Relaxed structures from a DFT study of the 30° Shockley partial in ZnSe (F-43m)

They can include metastable forms and reference structures, such as a clean host or a free molecule. Learned potentials proposed many of the starting structures, and made any amorphous part.

A clean dipole's atoms and cell (144 Se and 144 Zn atoms), relaxed in r2SCAN:
288
Lattice="21.4225 -19.6496 0.8138 20.3388 19.6496 -0.9861 0 0 8.0139" pbc="T T T"
Zn 28.725 10.255 -0.489
Zn 26.439 6.971 -0.371
Se 12.492 9.386 -0.437
Se 26.425 9.405 -0.383
Zn 14.815 10.192 -0.351
Se 17.184 6.127 -0.304
Se 24.147 6.126 -0.3
Zn 19.495 6.936 -0.283
Se 19.477 9.391 -0.305
Zn 21.792 10.212 -0.313
Se 14.841 12.666 -0.34
Se 21.799 12.661 -0.281
Zn 17.174 13.469 -0.276
Zn 24.118 13.496 -0.329
Se 21.911 2.849 -0.202
Zn 17.239 3.668 -0.234
Zn 24.197 3.682 -0.23
Se 17.225 15.933 -0.191
Se 24.143 15.935 -0.247
Zn 19.567 16.764 -0.179
Se 26.689 -0.437 -0.061
Zn 22.05 0.4 -0.077
Zn 28.933 0.456 -0.083
Se 12.854 -0.425 -0.003
Se 24.546 -3.699 0.072
Zn 12.931 -2.866 0.141
Zn 26.855 -2.898 0.108
Se 29.283 -6.966 0.225
Se 31.625 -3.634 0.214
Zn 10.699 -6.157 0.335
Zn 31.601 -6.139 0.297
Se 10.677 -3.749 0.33
Se 8.387 -6.974 0.535
Zn 33.977 -2.914 0.546
Zn 6.128 -2.852 0.665
Se 34.199 -0.417 0.836
Se 41.111 -0.425 0.782
Zn 38.844 0.423 0.84
Se 6.204 -0.432 0.904
Zn 3.968 0.408 0.893
Se 4.248 2.861 1.206
Zn 34.547 3.797 1.218
Zn 6.64 3.592 1.326
Se 34.544 6.211 1.287
Zn 32.18 0.668 1.413
Se 6.664 6.084 1.393
Se 32.218 3.031 1.483
Zn 8.999 6.878 1.526
Zn 29.891 7.027 1.49
Se 29.896 9.446 1.5
Se 11.417 2.803 1.626
Se 13.68 6.116 1.633
Se 27.612 6.151 1.627
Zn 11.325 10.203 1.553
Zn 25.261 10.226 1.629
Zn 13.716 3.644 1.707
Zn 27.628 3.719 1.693
Se 20.673 6.124 1.725
Zn 15.996 6.925 1.69
Zn 22.976 6.947 1.704
Se 15.989 9.392 1.658
Se 22.953 9.392 1.687
Zn 18.31 10.2 1.698
Se 18.327 12.66 1.725
Se 25.26 12.661 1.663
Zn 20.653 13.483 1.729
Se 9.443 -0.547 1.799
Se 25.367 2.848 1.779
Se 18.435 2.86 1.783
Zn 20.733 3.673 1.793
Se 20.694 15.935 1.813
Zn 23.028 16.777 1.773
Se 16.302 -0.409 1.93
Se 23.226 -0.429 1.939
Se 30.148 -0.416 1.943
Zn 18.585 0.408 1.918
Zn 25.508 0.403 1.927
Zn 21.045 -15.948 2.021
Zn 11.626 0.341 2.009
Se 18.708 -16.78 2.062
Se 21.109 -13.494 2.111
Zn 23.443 -12.689 2.12
Se 23.457 -10.228 2.149
Se 18.796 -6.94 2.139
Zn 21.108 -6.137 2.121
Se 14.113 -3.685 2.146
Se 21.051 -3.685 2.054
Se 28.065 -3.692 2.132
Zn 16.396 -2.857 2.067
Zn 23.357 -2.884 2.062
Zn 16.527 -12.631 2.174
Se 16.51 -10.196 2.209
Zn 18.826 -9.386 2.155
Zn 25.787 -9.442 2.194
Se 25.777 -6.971 2.159
Zn 28.095 -6.171 2.215
Zn 14.152 -6.12 2.212
Zn 30.386 -2.906 2.177
Se 30.434 -10.279 2.294
Zn 11.872 -9.395 2.333
Se 11.862 -6.975 2.33
Se 32.768 -6.956 2.319
Zn 9.537 -2.854 2.371
Zn 35.103 -6.178 2.475
Zn 7.233 -6.146 2.558
Se 7.236 -3.73 2.645
Se 35.153 -3.697 2.55
Zn 37.51 -2.898 2.632
Se 37.663 -0.431 2.827
Se 2.785 -0.418 2.89
Zn 35.425 0.468 2.864
Zn 0.522 0.42 2.972
Zn 7.607 0.297 3.063
Se 35.615 2.89 3.199
Se 7.817 2.787 3.346
Zn 33.389 7.025 3.307
Zn 31.019 3.824 3.503
Se 10.168 6.057 3.548
Se 31.07 6.23 3.48
Zn 28.725 10.255 3.518
Zn 10.175 3.552 3.584
Zn 12.481 6.9 3.622
Zn 26.439 6.971 3.636
Se 12.492 9.386 3.57
Se 26.425 9.405 3.624
Se 14.937 2.857 3.732
Se 28.799 2.882 3.7
Se 17.184 6.127 3.703
Se 24.147 6.126 3.707
Zn 19.495 6.936 3.724
Se 19.477 9.391 3.702
Zn 14.815 10.192 3.656
Zn 21.792 10.212 3.694
Se 14.841 12.666 3.667
Se 21.799 12.661 3.726
Zn 17.174 13.469 3.731
Zn 24.118 13.496 3.678
Se 21.911 2.849 3.805
Zn 17.239 3.668 3.773
Zn 24.197 3.682 3.777
Se 17.225 15.933 3.816
Se 24.143 15.935 3.76
Zn 19.567 16.764 3.828
Se 19.761 -0.415 3.933
Se 26.689 -0.437 3.946
Zn 15.117 0.402 3.92
Zn 22.05 0.4 3.93
Zn 28.933 0.456 3.924
Se 22.172 -16.779 4.017
Zn 24.529 -15.97 4.025
Zn 19.871 -2.865 4.049
Se 12.855 -0.425 4.004
Zn 17.605 -15.925 4.078
Se 24.588 -13.506 4.122
Zn 19.974 -12.665 4.121
Se 22.279 -6.954 4.13
Zn 17.626 -6.121 4.143
Se 17.574 -3.677 4.075
Se 24.546 -3.699 4.079
Zn 12.931 -2.866 4.147
Zn 26.855 -2.898 4.115
Se 17.648 -13.482 4.166
Zn 26.937 -12.738 4.204
Se 26.95 -10.258 4.206
Se 19.977 -10.214 4.155
Zn 15.349 -9.375 4.221
Zn 22.299 -9.411 4.151
Se 29.283 -6.966 4.232
Se 15.323 -6.94 4.21
Zn 24.597 -6.162 4.153
Se 31.625 -3.634 4.221
Se 13.04 -10.202 4.323
Zn 29.275 -9.453 4.284
Zn 10.699 -6.157 4.342
Zn 31.601 -6.139 4.304
Se 10.677 -3.749 4.337
Se 8.387 -6.974 4.542
Zn 33.977 -2.914 4.553
Zn 6.128 -2.851 4.672
Se 34.199 -0.417 4.843
Se 41.111 -0.425 4.789
Zn 38.844 0.423 4.847
Se 6.205 -0.432 4.912
Zn 3.968 0.408 4.9
Se 4.248 2.861 5.214
Zn 34.547 3.797 5.225
Zn 6.64 3.592 5.333
Se 34.544 6.211 5.293
Zn 32.18 0.668 5.42
Se 6.664 6.084 5.4
Se 32.218 3.031 5.49
Zn 8.999 6.878 5.533
Zn 29.891 7.027 5.497
Se 29.896 9.446 5.507
Se 11.418 2.803 5.633
Se 13.68 6.116 5.64
Se 27.612 6.151 5.634
Zn 11.325 10.203 5.56
Zn 25.261 10.226 5.636
Zn 13.716 3.644 5.714
Zn 27.628 3.719 5.7
Se 20.673 6.124 5.732
Zn 15.996 6.925 5.697
Zn 22.976 6.947 5.711
Se 15.989 9.392 5.665
Se 22.953 9.392 5.693
Zn 18.31 10.2 5.705
Se 18.327 12.66 5.732
Se 25.26 12.661 5.67
Zn 20.653 13.483 5.736
Se 9.444 -0.547 5.805
Se 25.367 2.848 5.786
Se 18.435 2.86 5.79
Zn 20.733 3.673 5.8
Se 20.694 15.935 5.82
Zn 23.027 16.777 5.78
Se 16.302 -0.409 5.937
Se 23.226 -0.429 5.946
Zn 18.585 0.409 5.925
Zn 25.508 0.403 5.933
Zn 21.046 -15.948 6.027
Se 30.148 -0.416 5.95
Zn 11.627 0.34 6.016
Se 18.708 -16.78 6.069
Se 21.109 -13.494 6.118
Zn 23.443 -12.689 6.127
Se 18.796 -6.94 6.146
Zn 21.108 -6.137 6.128
Se 21.051 -3.685 6.061
Se 28.065 -3.692 6.139
Zn 16.396 -2.857 6.074
Zn 23.357 -2.884 6.069
Zn 16.527 -12.631 6.181
Se 16.51 -10.196 6.216
Se 23.457 -10.228 6.156
Zn 18.826 -9.386 6.162
Zn 25.787 -9.442 6.201
Se 25.777 -6.971 6.166
Zn 28.095 -6.171 6.221
Zn 14.152 -6.12 6.219
Se 14.113 -3.685 6.153
Zn 30.385 -2.906 6.184
Se 30.434 -10.279 6.301
Zn 11.872 -9.395 6.34
Se 11.862 -6.975 6.337
Se 32.768 -6.956 6.325
Zn 9.537 -2.855 6.378
Zn 35.103 -6.178 6.481
Zn 7.233 -6.146 6.565
Se 35.153 -3.697 6.557
Zn 37.51 -2.898 6.639
Se 7.236 -3.73 6.652
Se 37.663 -0.431 6.834
Se 2.785 -0.418 6.896
Zn 35.425 0.468 6.871
Zn 0.522 0.42 6.979
Zn 7.609 0.297 7.071
Se 35.615 2.89 7.206
Zn 33.389 7.025 7.314
Se 7.817 2.787 7.353
Zn 31.019 3.824 7.51
Se 31.07 6.23 7.487
Zn 10.175 3.552 7.591
Se 10.169 6.057 7.555
Zn 12.481 6.901 7.629
Se 14.937 2.857 7.739
Se 28.799 2.882 7.707
Se 19.761 -0.415 7.94
Zn 15.117 0.402 7.927
Se 22.172 -16.779 8.024
Zn 24.529 -15.969 8.032
Zn 17.605 -15.925 8.085
Se 24.588 -13.506 8.129
Zn 19.974 -12.665 8.128
Se 22.279 -6.954 8.136
Zn 17.626 -6.121 8.15
Se 17.574 -3.677 8.082
Zn 19.871 -2.865 8.056
Se 17.648 -13.482 8.173
Zn 26.937 -12.738 8.21
Se 26.95 -10.258 8.213
Se 19.977 -10.214 8.162
Zn 15.349 -9.375 8.228
Zn 22.299 -9.411 8.158
Se 15.323 -6.94 8.217
Zn 24.597 -6.162 8.16
Se 13.04 -10.202 8.33
Zn 29.275 -9.453 8.291

A clean dipole's atoms and cell (144 Se and 144 Zn atoms), relaxed in r2SCAN:
288
Lattice="21.5229 -19.6519 0.9928 20.2373 19.6519 -1.168 0 0 8.0139" pbc="T T T"
Zn 13.317 10.171 -0.466
Zn 27.227 10.268 -0.531
Se 13.341 12.651 -0.465
Se 27.224 12.696 -0.493
Se 22.653 6.135 -0.363
Zn 17.982 6.917 -0.365
Zn 24.943 6.98 -0.423
Se 17.973 9.378 -0.4
Se 24.926 9.419 -0.443
Zn 20.286 10.207 -0.394
Se 20.301 12.662 -0.375
Zn 15.671 13.454 -0.39
Zn 22.618 13.501 -0.403
Zn 22.713 3.688 -0.277
Se 22.654 15.95 -0.336
Zn 18.058 16.754 -0.297
Se 25.253 -0.422 -0.067
Zn 20.61 0.406 -0.081
Zn 27.494 0.468 -0.092
Zn 13.655 0.333 0.015
Se 23.132 -3.682 0.107
Zn 18.46 -2.87 0.106
Zn 25.436 -2.879 0.13
Se 16.178 -3.698 0.181
Se 30.215 -3.628 0.24
Zn 30.201 -6.133 0.335
Se 13.942 -6.988 0.367
Zn 11.598 -2.858 0.412
Zn 9.306 -6.136 0.581
Zn 32.566 -2.921 0.584
Se 9.294 -3.72 0.668
Se 37.243 -3.73 0.673
Zn 4.741 -2.853 0.778
Se 39.695 -0.435 0.813
Se 4.816 -0.399 0.882
Se 32.773 -0.423 0.861
Zn 37.417 0.406 0.862
Zn 9.614 0.307 1.024
Zn 2.545 0.429 0.958
Se 37.577 2.854 1.056
Zn 5.093 3.692 1.157
Zn 33.077 3.793 1.198
Se 9.813 2.797 1.297
Se 33.057 6.207 1.265
Zn 7.495 6.924 1.328
Zn 30.746 0.669 1.402
Se 30.748 3.034 1.443
Zn 28.401 7.036 1.45
Zn 12.174 3.546 1.549
Se 12.156 6.051 1.503
Se 14.481 9.358 1.546
Se 28.395 9.457 1.46
Zn 26.08 13.526 1.524
Se 19.172 6.119 1.647
Se 26.121 6.163 1.577
Zn 14.472 6.879 1.587
Zn 21.473 6.947 1.638
Se 21.455 9.398 1.608
Zn 16.8 10.178 1.6
Zn 23.761 10.237 1.567
Se 16.825 12.644 1.614
Se 23.767 12.681 1.592
Zn 19.148 13.473 1.632
Se 16.94 2.841 1.706
Se 23.893 2.86 1.736
Zn 19.234 3.664 1.732
Zn 26.153 3.729 1.654
Se 19.194 15.931 1.699
Zn 21.522 16.777 1.679
Se 21.793 -0.42 1.938
Se 28.713 -0.408 1.938
Zn 17.146 0.389 1.925
Zn 24.066 0.417 1.918
Se 14.888 -0.437 2.013
Se 24.263 -16.767 2.131
Se 19.645 -3.687 2.117
Zn 21.938 -2.871 2.097
Zn 19.663 -15.952 2.166
Se 19.722 -13.501 2.237
Se 26.67 -13.494 2.231
Zn 22.044 -12.674 2.211
Se 22.059 -10.218 2.232
Zn 24.378 -9.406 2.241
Se 24.369 -6.943 2.206
Zn 19.704 -6.135 2.201
Zn 26.687 -6.147 2.247
Se 26.65 -3.672 2.155
Zn 14.992 -2.876 2.18
Zn 28.971 -2.896 2.199
Zn 15.145 -12.654 2.324
Se 29.03 -10.245 2.314
Zn 17.433 -9.396 2.277
Se 17.403 -6.957 2.259
Se 15.126 -10.227 2.361
Zn 31.357 -9.45 2.41
Se 31.368 -6.958 2.358
Zn 12.78 -6.165 2.377
Se 12.74 -3.757 2.375
Zn 10.476 -9.388 2.514
Zn 33.705 -6.19 2.526
Se 10.463 -6.967 2.564
Se 33.746 -3.706 2.59
Zn 36.1 -2.913 2.679
Zn 8.186 -2.839 2.695
Se 5.862 -3.691 2.766
Zn 40.861 0.413 2.826
Se 8.236 -0.414 2.899
Se 36.238 -0.444 2.853
Zn 5.994 0.422 2.889
Zn 33.996 0.457 2.886
Se 1.382 -0.415 2.952
Zn 36.472 3.708 3.071
Se 6.244 2.879 3.161
Se 34.145 2.884 3.18
Zn 8.634 3.604 3.284
Se 8.648 6.096 3.341
Zn 31.901 7.026 3.287
Se 29.58 6.236 3.44
Se 10.993 9.37 3.437
Zn 29.548 3.83 3.463
Zn 10.985 6.877 3.487
Zn 13.317 10.172 3.541
Zn 27.227 10.268 3.476
Se 13.341 12.651 3.542
Se 27.224 12.696 3.514
Se 13.42 2.791 3.603
Se 15.672 6.097 3.604
Se 22.653 6.135 3.644
Zn 17.982 6.917 3.642
Zn 24.944 6.98 3.584
Se 17.973 9.378 3.607
Se 24.926 9.419 3.564
Zn 20.286 10.207 3.613
Se 20.301 12.662 3.632
Zn 15.671 13.454 3.617
Zn 22.618 13.501 3.604
Se 27.329 2.892 3.664
Zn 15.716 3.628 3.685
Zn 22.713 3.688 3.73
Se 22.654 15.95 3.671
Zn 18.058 16.754 3.71
Se 11.48 -0.563 3.824
Se 20.431 2.853 3.751
Se 18.336 -0.423 3.946
Se 25.253 -0.422 3.94
Zn 20.61 0.406 3.926
Zn 27.494 0.468 3.915
Zn 13.656 0.333 4.022
Zn 23.122 -15.949 4.14
Se 23.132 -3.682 4.114
Zn 18.46 -2.87 4.112
Zn 25.436 -2.879 4.137
Se 20.79 -16.784 4.161
Se 23.189 -13.491 4.211
Zn 18.585 -12.671 4.248
Zn 25.521 -12.68 4.233
Se 25.543 -10.213 4.248
Zn 20.899 -9.402 4.236
Se 20.878 -6.95 4.208
Zn 23.186 -6.14 4.202
Se 16.178 -3.698 4.188
Se 30.215 -3.628 4.247
Se 16.268 -13.504 4.315
Se 18.586 -10.225 4.275
Zn 27.873 -9.42 4.308
Se 27.877 -6.939 4.264
Zn 16.232 -6.134 4.265
Zn 30.201 -6.133 4.342
Zn 13.965 -9.41 4.375
Se 13.942 -6.988 4.374
Zn 11.598 -2.859 4.419
Se 11.643 -10.205 4.501
Zn 9.306 -6.136 4.588
Zn 32.566 -2.921 4.591
Se 9.294 -3.72 4.675
Se 37.243 -3.73 4.68
Zn 4.741 -2.853 4.785
Se 39.695 -0.435 4.82
Se 4.816 -0.399 4.889
Se 32.773 -0.423 4.868
Zn 37.417 0.406 4.869
Zn 9.616 0.307 5.032
Zn 2.545 0.429 4.965
Se 37.577 2.854 5.063
Zn 5.093 3.692 5.164
Zn 33.077 3.793 5.205
Se 9.813 2.797 5.304
Se 33.057 6.207 5.272
Zn 7.495 6.924 5.335
Zn 30.746 0.669 5.409
Se 30.748 3.034 5.45
Se 12.156 6.051 5.51
Zn 28.401 7.036 5.457
Se 28.395 9.457 5.467
Zn 26.08 13.526 5.531
Zn 12.174 3.546 5.556
Se 26.121 6.163 5.584
Zn 14.472 6.879 5.594
Zn 21.473 6.947 5.645
Se 14.481 9.358 5.553
Se 21.455 9.398 5.615
Zn 16.8 10.178 5.607
Zn 23.761 10.237 5.574
Se 16.825 12.644 5.621
Se 23.767 12.681 5.599
Zn 19.148 13.473 5.639
Se 16.941 2.841 5.713
Se 23.893 2.86 5.743
Zn 19.234 3.664 5.739
Zn 26.153 3.729 5.661
Se 19.172 6.119 5.654
Se 19.195 15.931 5.706
Zn 21.522 16.777 5.686
Se 21.793 -0.42 5.945
Se 28.713 -0.408 5.945
Zn 17.147 0.389 5.932
Zn 24.066 0.417 5.924
Se 14.889 -0.437 6.02
Se 24.263 -16.767 6.138
Se 19.645 -3.687 6.124
Zn 21.938 -2.871 6.104
Zn 19.663 -15.952 6.173
Se 19.722 -13.501 6.244
Se 26.67 -13.494 6.237
Zn 22.044 -12.674 6.218
Se 22.059 -10.218 6.239
Zn 24.378 -9.406 6.248
Se 24.369 -6.943 6.213
Zn 19.704 -6.135 6.208
Se 26.65 -3.672 6.162
Zn 14.992 -2.876 6.187
Zn 28.971 -2.896 6.206
Zn 15.145 -12.654 6.331
Se 29.03 -10.245 6.321
Zn 17.433 -9.396 6.284
Se 17.403 -6.957 6.265
Zn 26.687 -6.147 6.254
Se 15.126 -10.227 6.368
Zn 31.357 -9.45 6.417
Se 31.368 -6.958 6.365
Zn 12.78 -6.165 6.385
Se 12.74 -3.757 6.382
Zn 10.476 -9.388 6.521
Zn 33.705 -6.19 6.533
Se 10.463 -6.967 6.571
Se 33.746 -3.706 6.597
Zn 36.1 -2.913 6.686
Zn 8.186 -2.84 6.702
Se 5.861 -3.691 6.773
Zn 40.861 0.414 6.833
Se 8.236 -0.414 6.906
Se 36.238 -0.444 6.86
Zn 5.993 0.422 6.896
Zn 33.996 0.457 6.893
Se 1.382 -0.415 6.959
Zn 36.472 3.708 7.078
Se 6.244 2.879 7.168
Se 34.145 2.884 7.187
Zn 8.634 3.604 7.29
Se 8.648 6.096 7.348
Zn 31.901 7.026 7.294
Se 29.58 6.236 7.447
Se 10.993 9.37 7.444
Zn 29.548 3.83 7.47
Zn 10.985 6.877 7.494
Se 13.42 2.791 7.61
Se 15.672 6.097 7.611
Se 27.329 2.892 7.67
Zn 15.716 3.628 7.692
Se 11.479 -0.562 7.83
Se 20.431 2.853 7.758
Se 18.336 -0.423 7.953
Zn 23.122 -15.949 8.147
Se 20.79 -16.784 8.168
Se 23.189 -13.491 8.218
Zn 25.521 -12.68 8.24
Zn 20.899 -9.402 8.243
Se 20.878 -6.95 8.215
Zn 23.186 -6.14 8.208
Se 16.268 -13.504 8.322
Zn 18.585 -12.671 8.255
Se 18.586 -10.225 8.282
Se 25.543 -10.213 8.255
Zn 27.873 -9.42 8.315
Se 27.877 -6.939 8.271
Zn 16.232 -6.134 8.272
Zn 13.965 -9.41 8.382
Se 11.643 -10.205 8.508

A clean dipole's atoms and cell (142 Se and 142 Zn atoms, net moment 2 μB), relaxed in r2SCAN:
284
Lattice="21.3343 -19.5669 1.0356 20.1679 19.5669 -1.2094 0 0 8.0139" pbc="T T T"
Zn 27.108 10.173 -0.551
Se 24.802 9.365 -0.465
Zn 13.263 10.193 -0.498
Se 13.287 12.64 -0.503
Se 27.13 12.64 -0.514
Se 22.515 6.093 -0.378
Zn 17.862 6.864 -0.383
Zn 24.829 6.906 -0.439
Se 17.867 9.318 -0.426
Zn 20.18 10.149 -0.419
Se 20.208 12.602 -0.406
Zn 15.605 13.447 -0.425
Zn 22.51 13.424 -0.431
Se 22.587 15.877 -0.369
Zn 22.596 3.642 -0.281
Zn 17.988 16.708 -0.335
Se 25.124 -0.395 -0.056
Zn 20.468 0.394 -0.096
Zn 27.493 0.387 -0.058
Zn 18.335 -2.872 0.115
Zn 25.315 -2.829 0.123
Zn 12.873 0.107 0.094
Se 16.023 -3.662 0.211
Se 30.026 -3.552 0.23
Zn 16.119 -6.11 0.3
Zn 30.01 -5.993 0.331
Se 13.81 -6.909 0.46
Zn 11.439 -2.235 0.485
Zn 9.259 -6.094 0.603
Zn 32.359 -2.696 0.577
Se 37.009 -3.676 0.674
Se 9.342 -3.614 0.677
Zn 10.131 0.154 0.734
Zn 4.718 -2.878 0.795
Se 39.479 -0.407 0.808
Zn 37.144 0.411 0.846
Se 4.932 -0.426 0.917
Se 32.415 -0.298 0.857
Zn 2.609 0.419 0.962
Se 37.348 2.862 1.05
Zn 5.089 3.677 1.121
Se 9.827 2.655 1.179
Zn 32.756 3.661 1.207
Se 32.838 6.134 1.266
Zn 7.468 6.933 1.267
Se 30.531 2.783 1.421
Zn 28.271 6.89 1.427
Se 28.246 9.356 1.439
Zn 12.072 3.615 1.455
Se 12.098 6.048 1.466
Se 14.413 9.337 1.514
Zn 23.646 10.161 1.542
Zn 25.963 13.422 1.494
Se 19.04 6.08 1.628
Se 25.964 6.101 1.562
Zn 14.415 6.89 1.556
Zn 21.361 6.895 1.621
Se 21.338 9.346 1.584
Zn 16.728 10.163 1.572
Se 16.757 12.61 1.58
Se 23.663 12.616 1.562
Zn 19.066 13.432 1.601
Zn 21.449 16.707 1.647
Se 16.782 2.814 1.693
Se 23.736 2.836 1.732
Zn 19.112 3.638 1.722
Zn 26.057 3.639 1.653
Se 19.143 15.881 1.662
Se 14.628 -0.464 1.885
Se 21.613 -0.409 1.936
Zn 16.972 0.384 1.872
Zn 23.955 0.396 1.932
Se 28.686 -0.281 1.964
Se 19.492 -3.66 2.128
Se 26.506 -3.614 2.144
Zn 21.814 -2.848 2.095
Se 24.11 -16.704 2.152
Zn 19.478 -15.894 2.197
Se 26.484 -13.446 2.238
Zn 21.864 -12.622 2.232
Zn 24.211 -9.345 2.247
Se 24.212 -6.897 2.209
Zn 19.57 -6.11 2.226
Zn 26.536 -6.056 2.241
Zn 14.909 -2.879 2.247
Zn 28.837 -2.68 2.189
Se 19.559 -13.441 2.271
Se 21.898 -10.171 2.253
Se 28.831 -10.187 2.309
Zn 17.277 -9.371 2.318
Se 17.255 -6.915 2.304
Zn 14.958 -12.62 2.375
Se 14.966 -10.153 2.428
Zn 31.142 -9.341 2.415
Se 31.153 -6.889 2.357
Zn 12.636 -6.074 2.43
Se 12.564 -3.563 2.374
Zn 10.373 -9.4 2.542
Zn 33.467 -6.064 2.53
Se 10.364 -6.936 2.592
Se 33.512 -3.623 2.586
Zn 8.144 -2.87 2.67
Zn 35.837 -2.841 2.681
Se 8.551 -0.438 2.74
Se 5.86 -3.688 2.782
Se 35.979 -0.397 2.838
Zn 40.638 0.411 2.825
Zn 6.157 0.398 2.874
Zn 33.609 0.388 2.876
Se 1.462 -0.409 2.96
Se 6.282 2.838 3.113
Zn 8.618 3.613 3.137
Zn 36.187 3.673 3.068
Se 33.916 2.855 3.188
Se 8.63 6.059 3.266
Zn 31.702 6.931 3.282
Zn 29.495 3.629 3.435
Se 29.415 6.109 3.421
Se 10.954 9.347 3.401
Zn 10.938 6.893 3.454
Se 24.782 9.345 3.542
Zn 27.088 10.129 3.454
Zn 13.265 10.185 3.51
Se 13.287 12.635 3.504
Se 27.073 12.585 3.493
Se 13.275 2.773 3.569
Se 15.567 6.077 3.584
Se 22.503 6.084 3.629
Zn 17.893 6.894 3.626
Zn 24.818 6.89 3.568
Se 17.88 9.341 3.582
Zn 20.192 10.162 3.589
Se 20.219 12.614 3.601
Zn 15.603 13.444 3.583
Zn 22.524 13.433 3.575
Se 22.602 15.887 3.638
Se 20.262 2.826 3.742
Se 27.174 2.847 3.66
Zn 15.612 3.645 3.669
Zn 22.588 3.633 3.727
Zn 17.985 16.706 3.672
Se 18.078 -0.416 3.939
Se 25.132 -0.395 3.948
Zn 20.426 0.388 3.922
Zn 27.5 0.39 3.954
Zn 13.993 0.514 3.952
Se 22.982 -3.649 4.109
Zn 18.347 -2.85 4.124
Zn 25.316 -2.829 4.129
Se 20.639 -16.707 4.193
Zn 22.945 -15.885 4.163
Se 23.019 -13.437 4.233
Zn 25.329 -12.613 4.241
Se 20.73 -6.914 4.227
Zn 23.048 -6.094 4.206
Se 16.041 -3.677 4.233
Se 30.025 -3.551 4.238
Zn 18.407 -12.63 4.283
Se 18.431 -10.175 4.314
Se 25.367 -10.165 4.256
Zn 20.741 -9.364 4.258
Zn 27.685 -9.335 4.306
Se 27.698 -6.886 4.259
Zn 16.1 -6.132 4.313
Zn 30.009 -5.992 4.338
Se 16.107 -13.432 4.361
Zn 13.807 -9.328 4.433
Se 11.522 -10.172 4.538
Se 13.766 -6.847 4.461
Zn 11.536 -3.415 4.5
Zn 9.19 -6.2 4.611
Zn 32.357 -2.695 4.584
Se 9.194 -3.736 4.682
Se 37.007 -3.678 4.682
Zn 4.732 -2.85 4.799
Se 39.472 -0.409 4.818
Se 4.995 -0.404 4.901
Se 32.417 -0.296 4.864
Zn 37.14 0.412 4.855
Zn 9.06 0.524 4.86
Zn 2.651 0.414 4.957
Se 37.346 2.862 5.06
Zn 5.104 3.673 5.125
Se 9.771 2.791 5.187
Zn 32.757 3.662 5.213
Se 32.839 6.135 5.27
Zn 7.478 6.907 5.279
Se 30.533 2.785 5.425
Zn 28.271 6.891 5.437
Se 12.087 6.01 5.481
Se 14.409 9.329 5.526
Se 28.245 9.356 5.451
Zn 25.957 13.411 5.514
Zn 12.142 3.553 5.583
Se 19.037 6.072 5.639
Se 25.963 6.103 5.569
Zn 14.397 6.879 5.581
Zn 21.358 6.89 5.632
Se 21.335 9.342 5.593
Zn 16.724 10.159 5.582
Zn 23.644 10.155 5.553
Se 16.756 12.608 5.587
Se 23.658 12.61 5.574
Zn 19.065 13.432 5.607
Se 16.767 2.804 5.698
Se 23.738 2.837 5.738
Zn 19.104 3.627 5.734
Zn 26.057 3.641 5.66
Se 19.145 15.882 5.668
Zn 21.452 16.709 5.65
Se 21.624 -0.412 5.929
Zn 23.962 0.397 5.933
Se 28.69 -0.28 5.974
Zn 16.898 0.37 5.953
Se 19.495 -3.663 6.131
Zn 21.816 -2.851 6.102
Se 14.503 -0.43 6.083
Se 24.122 -16.706 6.155
Zn 19.476 -15.893 6.205
Se 26.489 -13.45 6.241
Zn 21.862 -12.62 6.241
Se 24.211 -6.896 6.217
Zn 19.571 -6.112 6.226
Zn 26.535 -6.054 6.249
Se 26.504 -3.613 6.151
Zn 14.881 -2.86 6.198
Zn 28.835 -2.678 6.197
Se 19.557 -13.44 6.279
Se 21.896 -10.169 6.262
Se 28.835 -10.203 6.316
Zn 17.279 -9.375 6.325
Zn 24.209 -9.343 6.256
Se 17.258 -6.921 6.308
Zn 14.959 -12.619 6.374
Se 14.964 -10.152 6.416
Zn 31.139 -9.339 6.419
Se 31.152 -6.889 6.363
Zn 12.64 -6.089 6.524
Zn 33.466 -6.065 6.535
Zn 10.372 -9.401 6.557
Se 10.363 -6.938 6.604
Se 12.581 -3.582 6.606
Se 33.512 -3.623 6.592
Zn 8.127 -2.894 6.738
Zn 35.836 -2.841 6.688
Se 5.846 -3.7 6.789
Se 35.977 -0.397 6.846
Zn 40.645 0.409 6.824
Se 8.432 -0.458 6.921
Zn 33.608 0.389 6.887
Se 1.474 -0.406 6.952
Zn 6.091 0.413 6.962
Se 6.269 2.848 7.134
Zn 36.185 3.678 7.076
Se 33.915 2.856 7.195
Zn 8.616 3.597 7.233
Se 8.63 6.052 7.298
Zn 31.7 6.922 7.289
Zn 29.495 3.621 7.443
Se 29.414 6.101 7.428
Se 10.952 9.354 7.404
Zn 10.935 6.903 7.454
Se 13.229 2.6 7.601
Se 15.542 6.006 7.588
Se 20.272 2.831 7.748
Se 27.172 2.844 7.667
Zn 15.555 3.54 7.685
Se 18.138 -0.43 7.92
Se 22.981 -3.649 8.118
Se 20.641 -16.708 8.197
Zn 22.948 -15.886 8.164
Se 23.021 -13.438 8.237
Zn 25.331 -12.616 8.245
Se 20.724 -6.91 8.235
Zn 23.044 -6.094 8.214
Zn 18.404 -12.63 8.292
Se 18.429 -10.174 8.322
Se 25.368 -10.167 8.261
Zn 20.739 -9.361 8.267
Zn 27.686 -9.335 8.306
Se 27.699 -6.886 8.264
Se 16.102 -13.425 8.368
Zn 13.821 -9.377 8.441
Se 11.524 -10.184 8.544

The stacking fault alone (6 Se and 6 Zn atoms), relaxed in r2SCAN:
12
Lattice="3.4701 0 2.0035 -1.1567 19.6535 -2.0035 0 0 4.007" pbc="T T T"
Zn 1.735 6.963 1.002
Se 1.735 9.417 1.002
Zn -0.579 13.506 1.002
Se -0.579 15.96 1.002
Zn 1.735 16.783 1.002
Se 1.735 19.243 1.002
Zn 0.578 0.414 3.005
Se 0.578 2.873 3.005
Zn 2.892 3.692 3.005
Se 2.892 6.146 3.005
Zn 0.578 10.235 3.005
Se 0.578 12.689 3.005
